Relaxed structures from a DFT study of TiF4 adsorbed on bare Cu(111)

They can include metastable forms and reference structures, such as a clean host or a free molecule. Learned potentials proposed many of the starting structures, and made any amorphous part.

A slab (Cu64F4Ti), relaxed in r2SCAN+rVV10 with the first 32 atoms held:
69
Lattice="10.07 0 0 -5.035 8.7209 0 0 0 23" pbc="T T F"
Cu 0 1.454 5
Cu 2.518 1.454 5
Cu 5.035 1.454 5
Cu 7.553 1.454 5
Cu -1.259 3.634 5
Cu 1.259 3.634 5
Cu 3.776 3.634 5
Cu 6.294 3.634 5
Cu -2.518 5.814 5
Cu 0 5.814 5
Cu 2.518 5.814 5
Cu 5.035 5.814 5
Cu -3.776 7.994 5
Cu -1.259 7.994 5
Cu 1.259 7.994 5
Cu 3.776 7.994 5
Cu 1.259 0.727 7.056
Cu 3.776 0.727 7.056
Cu 6.294 0.727 7.056
Cu 8.811 0.727 7.056
Cu 0 2.907 7.056
Cu 2.518 2.907 7.056
Cu 5.035 2.907 7.056
Cu 7.553 2.907 7.056
Cu -1.259 5.087 7.056
Cu 1.259 5.087 7.056
Cu 3.776 5.087 7.056
Cu 6.294 5.087 7.056
Cu -2.518 7.267 7.056
Cu 0 7.267 7.056
Cu 2.518 7.267 7.056
Cu 5.035 7.267 7.056
Cu 2.48 0.021 9.1
Cu 4.999 0.022 9.095
Cu 7.515 0.021 9.096
Cu 10.033 0.022 9.1
Cu 1.222 2.201 9.1
Cu 3.738 2.201 9.101
Cu 6.257 2.202 9.095
Cu 8.776 2.201 9.099
Cu -0.038 4.382 9.096
Cu 2.481 4.382 9.096
Cu 4.999 4.381 9.095
Cu 7.515 4.381 9.095
Cu -1.296 6.561 9.096
Cu 1.222 6.562 9.097
Cu 3.739 6.561 9.096
Cu 6.256 6.563 9.1
Cu -0.046 1.48 11.137
Cu 2.47 1.48 11.136
Cu 4.991 1.48 11.124
Cu 7.502 1.48 11.123
Cu -1.307 3.664 11.123
Cu 1.211 3.666 11.121
Cu 3.73 3.664 11.124
Cu 6.247 3.661 11.125
Cu -2.562 5.838 11.124
Cu -0.046 5.841 11.128
Cu 2.47 5.841 11.13
Cu 4.986 5.838 11.124
Cu -3.823 8.022 11.135
Cu -1.301 8.018 11.121
Cu 1.212 8.02 11.128
Cu 3.725 8.019 11.121
F -0.258 1.587 13.917
F 2.677 1.605 13.925
F -3.809 7.775 13.922
Ti 1.213 0.749 14.394
F 1.207 0.749 16.138

A slab (Cu64F4Ti), relaxed in rev-vdW-DF2 with the first 32 atoms held:
69
Lattice="10.204 0 0 -5.102 8.8369 0 0 0 23.3059" pbc="T T F"
Cu 0 1.473 5.066
Cu 2.551 1.473 5.066
Cu 5.102 1.473 5.066
Cu 7.653 1.473 5.066
Cu -1.276 3.682 5.066
Cu 1.276 3.682 5.066
Cu 3.826 3.682 5.066
Cu 6.378 3.682 5.066
Cu -2.551 5.891 5.066
Cu 0 5.891 5.066
Cu 2.551 5.891 5.066
Cu 5.102 5.891 5.066
Cu -3.826 8.1 5.066
Cu -1.276 8.1 5.066
Cu 1.276 8.1 5.066
Cu 3.826 8.1 5.066
Cu 1.276 0.737 7.15
Cu 3.826 0.737 7.15
Cu 6.378 0.737 7.15
Cu 8.928 0.737 7.15
Cu 0 2.946 7.15
Cu 2.551 2.946 7.15
Cu 5.102 2.946 7.15
Cu 7.653 2.946 7.15
Cu -1.276 5.155 7.15
Cu 1.276 5.155 7.15
Cu 3.826 5.155 7.15
Cu 6.378 5.155 7.15
Cu -2.551 7.364 7.15
Cu 0 7.364 7.15
Cu 2.552 7.364 7.15
Cu 5.102 7.364 7.15
Cu 2.518 0.019 9.216
Cu 5.069 0.02 9.215
Cu 7.62 0.019 9.217
Cu 10.171 0.019 9.216
Cu 1.242 2.228 9.216
Cu 3.793 2.229 9.216
Cu 6.345 2.229 9.216
Cu 8.896 2.228 9.216
Cu -0.033 4.437 9.217
Cu 2.518 4.437 9.216
Cu 5.069 4.438 9.216
Cu 7.62 4.437 9.216
Cu -1.309 6.647 9.215
Cu 1.243 6.647 9.215
Cu 3.794 6.647 9.216
Cu 6.344 6.647 9.216
Cu -0.04 1.496 11.276
Cu 2.511 1.497 11.275
Cu 5.061 1.497 11.273
Cu 7.613 1.497 11.276
Cu -1.317 3.705 11.276
Cu 1.236 3.705 11.276
Cu 3.787 3.705 11.277
Cu 6.337 3.705 11.278
Cu -2.592 5.914 11.273
Cu -0.04 5.915 11.275
Cu 2.512 5.914 11.273
Cu 5.062 5.914 11.277
Cu -3.868 8.123 11.275
Cu -1.315 8.123 11.274
Cu 1.234 8.123 11.275
Cu 3.787 8.123 11.276
F -0.062 5.723 14.404
F -1.511 8.235 14.404
F 1.388 8.235 14.404
Ti -0.062 7.398 14.957
F -0.062 7.398 16.714

A slab (Cu64F4Ti), relaxed in vdW-DF2 with the first 32 atoms held:
69
Lattice="10.6168 0 0 -5.3084 9.1944 0 0 0 24.2489" pbc="T T F"
Cu 0 1.533 5.271
Cu 2.655 1.533 5.271
Cu 5.308 1.533 5.271
Cu 7.963 1.533 5.271
Cu -1.327 3.831 5.271
Cu 1.327 3.831 5.271
Cu 3.981 3.831 5.271
Cu 6.636 3.831 5.271
Cu -2.655 6.13 5.271
Cu 0 6.13 5.271
Cu 2.655 6.13 5.271
Cu 5.308 6.13 5.271
Cu -3.981 8.428 5.271
Cu -1.327 8.428 5.271
Cu 1.327 8.428 5.271
Cu 3.981 8.428 5.271
Cu 1.327 0.766 7.439
Cu 3.981 0.766 7.439
Cu 6.636 0.766 7.439
Cu 9.289 0.766 7.439
Cu 0 3.065 7.439
Cu 2.655 3.065 7.439
Cu 5.308 3.065 7.439
Cu 7.963 3.065 7.439
Cu -1.327 5.363 7.439
Cu 1.327 5.363 7.439
Cu 3.981 5.363 7.439
Cu 6.636 5.363 7.439
Cu -2.655 7.662 7.439
Cu 0 7.662 7.439
Cu 2.655 7.662 7.439
Cu 5.308 7.662 7.439
Cu 2.63 0.014 9.588
Cu 5.285 0.014 9.586
Cu 7.94 0.014 9.588
Cu 10.593 0.014 9.588
Cu 1.303 2.312 9.588
Cu 3.957 2.313 9.588
Cu 6.613 2.313 9.588
Cu 9.267 2.312 9.588
Cu -0.023 4.609 9.588
Cu 2.631 4.61 9.588
Cu 5.285 4.611 9.588
Cu 7.939 4.61 9.588
Cu -1.351 6.909 9.586
Cu 1.305 6.909 9.586
Cu 3.959 6.91 9.588
Cu 6.611 6.909 9.588
Cu -0.024 1.546 11.742
Cu 2.63 1.548 11.74
Cu 5.284 1.548 11.737
Cu 7.939 1.547 11.741
Cu -1.352 3.844 11.741
Cu 1.304 3.844 11.741
Cu 3.958 3.845 11.743
Cu 6.612 3.845 11.743
Cu -2.68 6.143 11.737
Cu -0.024 6.143 11.736
Cu 2.632 6.143 11.738
Cu 5.285 6.143 11.743
Cu -4.007 8.441 11.74
Cu -1.352 8.442 11.735
Cu 1.303 8.442 11.736
Cu 3.959 8.442 11.741
F -0.058 6.002 14.962
F -1.522 8.541 14.955
F 1.409 8.54 14.962
Ti -0.059 7.696 15.548
F -0.063 7.698 17.333
